Relaxed structures: P63/mmc Ti2AlC(0001) on F-43m InSb(111)A

9 cells of Ti2AlC(0001) on 4 of InSb(111)A, with [2-1-10] along [10-1]; the film is strained by +0.8% and +0.8% in the plane and −0.4% along its normal. The learned potential PET-MAD placed the film on the substrate, for up to three pairs of terminations. DFT then relaxed up to 6 Å on each side of the interface, with the rest of the substrate held and the rest of the film rigid, and the same atoms of each slab alone.

The interface (18 Al, 18 C, 24 In, 24 Sb and 36 Ti atoms), relaxed in r2SCAN+rVV10:
120
Lattice="9.2313 0 0 -4.6157 7.9946 0 0 0 50.4" pbc="T T F"
In 9.188 0.015 7.537
Sb -2.288 3.994 10.069
Sb 2.289 3.996 10.075
Sb 0.003 7.962 10.071
Sb 4.62 7.984 10.474
In 2.422 1.385 11.132
In 6.815 1.385 11.131
In 4.617 5.19 11.13
In -0.002 5.319 11.118
Sb 2.308 1.332 13.985
Sb 6.923 1.332 13.985
Sb 0 5.33 13.985
Sb 4.616 5.33 13.985
In 0 2.665 14.927
In 4.616 2.665 14.927
In -2.308 6.662 14.927
In 2.308 6.662 14.927
Sb 0 2.665 17.753
Sb 4.616 2.665 17.753
Sb -2.308 6.662 17.753
Sb 2.308 6.662 17.753
In 0 0 18.696
In 4.616 0 18.696
In -2.308 3.997 18.696
In 2.308 3.997 18.696
Sb 0 0 21.522
Sb 4.616 0 21.522
Sb -2.308 3.997 21.522
Sb 2.308 3.997 21.522
In 2.308 1.332 22.464
In 6.923 1.332 22.464
In 0 5.33 22.464
In 4.616 5.33 22.464
Sb 2.312 1.335 25.342
Sb 6.933 1.406 25.269
Sb -0.063 5.282 25.267
Sb 4.691 5.29 25.28
In 2.305 6.66 25.832
In 0.01 2.658 26.39
In 4.624 2.657 26.368
In -2.294 6.667 26.367
In 5.117 2.86 29.14
In -2.217 6.151 29.141
In -0.478 2.954 29.152
Sb 7.009 0.443 29.255
Sb 0.824 5.721 29.253
Sb 3.914 5.746 29.294
Sb 2.37 1.309 29.455
Ti 6.961 2.208 31.565
Ti -0.727 4.88 31.564
Ti 2.35 4.88 31.593
Ti 5.421 4.879 31.575
Ti 0.8 7.547 31.572
Ti 3.885 7.537 31.593
Ti 0.835 2.196 31.663
Ti 3.866 2.206 31.675
Ti -2.274 7.561 31.675
C -0.737 1.325 32.72
C 5.43 1.323 32.722
C -2.268 3.988 32.696
C 0.804 3.994 32.72
C 3.891 3.998 32.735
C -3.812 6.644 32.735
C -0.727 6.649 32.722
C 2.343 6.655 32.701
C 2.345 1.325 32.838
Ti 0.788 0.425 33.903
Ti 3.901 0.426 33.9
Ti 6.96 0.432 33.864
Ti -0.741 3.106 33.861
Ti 2.346 3.123 33.903
Ti 5.44 3.108 33.869
Ti -2.268 5.747 33.869
Ti 0.81 5.769 33.864
Ti 3.883 5.767 33.873
Al 0.803 2.215 36.141
Al 3.88 2.215 36.141
Al 6.957 2.215 36.141
Al -0.735 4.88 36.141
Al 2.342 4.88 36.141
Al 5.419 4.88 36.141
Al -2.274 7.545 36.141
Al 0.803 7.545 36.141
Al 3.88 7.545 36.141
Ti 0.804 0.438 38.382
Ti 3.881 0.438 38.382
Ti 6.958 0.438 38.382
Ti -0.734 3.103 38.382
Ti 2.343 3.103 38.382
Ti 5.42 3.103 38.382
Ti -2.273 5.767 38.382
Ti 0.804 5.767 38.382
Ti 3.881 5.767 38.382
C -0.734 1.326 39.522
C 2.343 1.326 39.522
C 5.42 1.326 39.522
C -2.273 3.991 39.522
C 0.804 3.991 39.522
C 3.881 3.991 39.522
C -3.812 6.656 39.522
C -0.734 6.656 39.522
C 2.343 6.656 39.522
Ti 0.804 2.215 40.679
Ti 3.881 2.215 40.679
Ti 6.958 2.215 40.679
Ti -0.735 4.88 40.679
Ti 2.343 4.88 40.679
Ti 5.42 4.88 40.679
Ti -2.273 7.544 40.679
Ti 0.804 7.544 40.679
Ti 3.881 7.544 40.679
Al 0.809 0.437 42.903
Al 3.886 0.437 42.903
Al 6.963 0.437 42.903
Al -0.73 3.102 42.903
Al 2.347 3.102 42.903
Al 5.425 3.102 42.903
Al -2.268 5.766 42.903
Al 0.809 5.766 42.903
Al 3.886 5.766 42.903

The strained slab of P63/mmc Ti2AlC(0001) alone (18 Al, 18 C and 36 Ti atoms), relaxed in r2SCAN+rVV10:
72
Lattice="9.2313 0 0 -4.6157 7.9946 0 0 0 25.6" pbc="T T F"
Ti 0.824 2.203 7.152
Ti 3.901 2.203 7.152
Ti 6.978 2.203 7.152
Ti -0.715 4.868 7.152
Ti 2.362 4.868 7.152
Ti 5.439 4.868 7.152
Ti -2.253 7.532 7.152
Ti 0.824 7.533 7.152
Ti 3.901 7.532 7.152
C -0.716 1.315 8.262
C 2.361 1.315 8.262
C 5.438 1.315 8.262
C -2.255 3.98 8.262
C 0.822 3.98 8.262
C 3.899 3.98 8.262
C -3.793 6.645 8.262
C -0.716 6.645 8.262
C 2.361 6.645 8.262
Ti 0.823 0.427 9.428
Ti 3.9 0.427 9.428
Ti 6.977 0.427 9.428
Ti -0.715 3.091 9.428
Ti 2.362 3.091 9.428
Ti 5.439 3.091 9.428
Ti -2.254 5.756 9.428
Ti 0.823 5.756 9.428
Ti 3.9 5.756 9.428
Al 0.819 2.206 11.685
Al 3.896 2.206 11.685
Al 6.973 2.206 11.685
Al -0.72 4.871 11.685
Al 2.357 4.871 11.685
Al 5.434 4.871 11.685
Al -2.259 7.536 11.685
Al 0.818 7.536 11.685
Al 3.896 7.536 11.685
Ti 0.819 0.429 13.927
Ti 3.896 0.429 13.927
Ti 6.973 0.429 13.927
Ti -0.719 3.094 13.927
Ti 2.358 3.094 13.927
Ti 5.435 3.094 13.927
Ti -2.258 5.759 13.927
Ti 0.819 5.759 13.927
Ti 3.896 5.759 13.927
C -0.719 1.318 15.066
C 2.358 1.318 15.066
C 5.435 1.318 15.066
C -2.258 3.982 15.066
C 0.819 3.982 15.066
C 3.897 3.982 15.066
C -3.796 6.647 15.066
C -0.719 6.647 15.066
C 2.358 6.647 15.066
Ti 0.819 2.206 16.223
Ti 3.897 2.206 16.223
Ti 6.974 2.206 16.223
Ti -0.719 4.871 16.223
Ti 2.358 4.871 16.223
Ti 5.435 4.871 16.223
Ti -2.258 7.536 16.223
Ti 0.819 7.536 16.223
Ti 3.897 7.536 16.223
Al 0.824 0.428 18.447
Al 3.901 0.428 18.447
Al 6.978 0.428 18.447
Al -0.714 3.093 18.447
Al 2.363 3.093 18.447
Al 5.44 3.093 18.447
Al -2.253 5.758 18.447
Al 0.824 5.758 18.447
Al 3.901 5.758 18.447

The interface (18 Al, 18 C, 24 In, 24 Sb and 36 Ti atoms), relaxed in r2SCAN+rVV10:
120
Lattice="9.2313 0 0 -4.6157 7.9946 0 0 0 48" pbc="T T F"
Sb 4.703 0.044 6.595
Sb 9.156 0.042 6.599
Sb 6.927 3.902 6.596
In 2.316 0.722 7.887
In 6.93 1.331 7.893
In -0.515 5.628 7.882
In 5.147 5.63 7.889
Sb 2.31 1.347 10.643
Sb 0.013 5.321 10.643
Sb 4.603 5.32 10.644
Sb 6.924 1.331 10.707
In 0 2.665 11.601
In 4.616 2.665 11.601
In -2.308 6.662 11.601
In 2.308 6.662 11.601
Sb 0 2.665 14.427
Sb 4.616 2.665 14.427
Sb -2.308 6.662 14.427
Sb 2.308 6.662 14.427
In 0 0 15.37
In 4.616 0 15.37
In -2.308 3.997 15.37
In 2.308 3.997 15.37
Sb 0 0 18.196
Sb 4.616 0 18.196
Sb -2.308 3.997 18.196
Sb 2.308 3.997 18.196
In 2.308 1.332 19.138
In 6.923 1.332 19.138
In 0 5.33 19.138
In 4.616 5.33 19.138
Sb 2.308 1.332 21.965
Sb 6.923 1.332 21.965
Sb 0 5.33 21.965
Sb 4.616 5.33 21.965
In -2.309 6.663 22.564
In -0.072 2.626 22.98
In 4.687 2.624 22.983
In 2.306 6.744 22.98
In 2.327 4.005 25.441
Sb -0.183 2.618 25.798
Sb 4.812 2.571 25.801
Sb 2.276 6.872 25.799
In 4.945 0.206 27.577
In 8.834 0.252 27.562
In 6.928 3.643 27.577
Sb -2.353 6.711 27.813
Sb 2.283 4.03 28.183
Ti -0.789 2.259 30.072
Ti 5.357 2.26 30.079
Ti -2.33 4.96 30.148
Ti -3.833 7.566 30.141
Ti -0.825 7.567 30.148
Ti 2.285 7.584 30.072
Ti 2.284 2.231 30.185
Ti 0.725 4.934 30.175
Ti 3.845 4.936 30.183
C 0.733 1.365 31.227
C 3.841 1.365 31.23
C 6.901 1.369 31.173
C -0.801 4.02 31.228
C 5.374 4.021 31.229
C 0.754 6.713 31.227
C 3.82 6.712 31.226
C 2.288 4.032 31.315
C -2.329 6.697 31.324
Ti 2.287 0.485 32.411
Ti 5.38 0.489 32.37
Ti 8.428 0.487 32.363
Ti 0.732 3.136 32.4
Ti 3.841 3.136 32.402
Ti 6.902 3.126 32.37
Ti -0.782 5.805 32.41
Ti 2.286 5.828 32.399
Ti 5.359 5.806 32.411
Al -0.796 2.259 34.656
Al 2.281 2.259 34.656
Al 5.358 2.259 34.656
Al -2.334 4.924 34.656
Al 0.743 4.924 34.656
Al 3.82 4.924 34.656
Al -3.873 7.589 34.656
Al -0.796 7.589 34.656
Al 2.281 7.589 34.656
Ti 2.282 0.482 36.898
Ti 5.359 0.482 36.898
Ti 8.436 0.482 36.898
Ti 0.744 3.147 36.898
Ti 3.821 3.147 36.898
Ti 6.898 3.147 36.898
Ti -0.795 5.812 36.898
Ti 2.282 5.812 36.898
Ti 5.359 5.812 36.898
C 0.744 1.371 38.037
C 3.821 1.371 38.037
C 6.898 1.371 38.037
C -0.795 4.035 38.037
C 2.282 4.035 38.037
C 5.359 4.035 38.037
C -2.333 6.7 38.037
C 0.744 6.7 38.037
C 3.821 6.7 38.037
Ti -0.795 2.259 39.194
Ti 2.282 2.259 39.194
Ti 5.359 2.259 39.194
Ti -2.333 4.924 39.194
Ti 0.744 4.924 39.194
Ti 3.821 4.924 39.194
Ti -3.872 7.589 39.194
Ti -0.795 7.589 39.194
Ti 2.282 7.589 39.194
Al 2.287 0.481 41.418
Al 5.364 0.481 41.418
Al 8.441 0.481 41.418
Al 0.748 3.146 41.418
Al 3.825 3.146 41.418
Al 6.903 3.146 41.418
Al -0.79 5.811 41.418
Al 2.287 5.811 41.418
Al 5.364 5.811 41.418
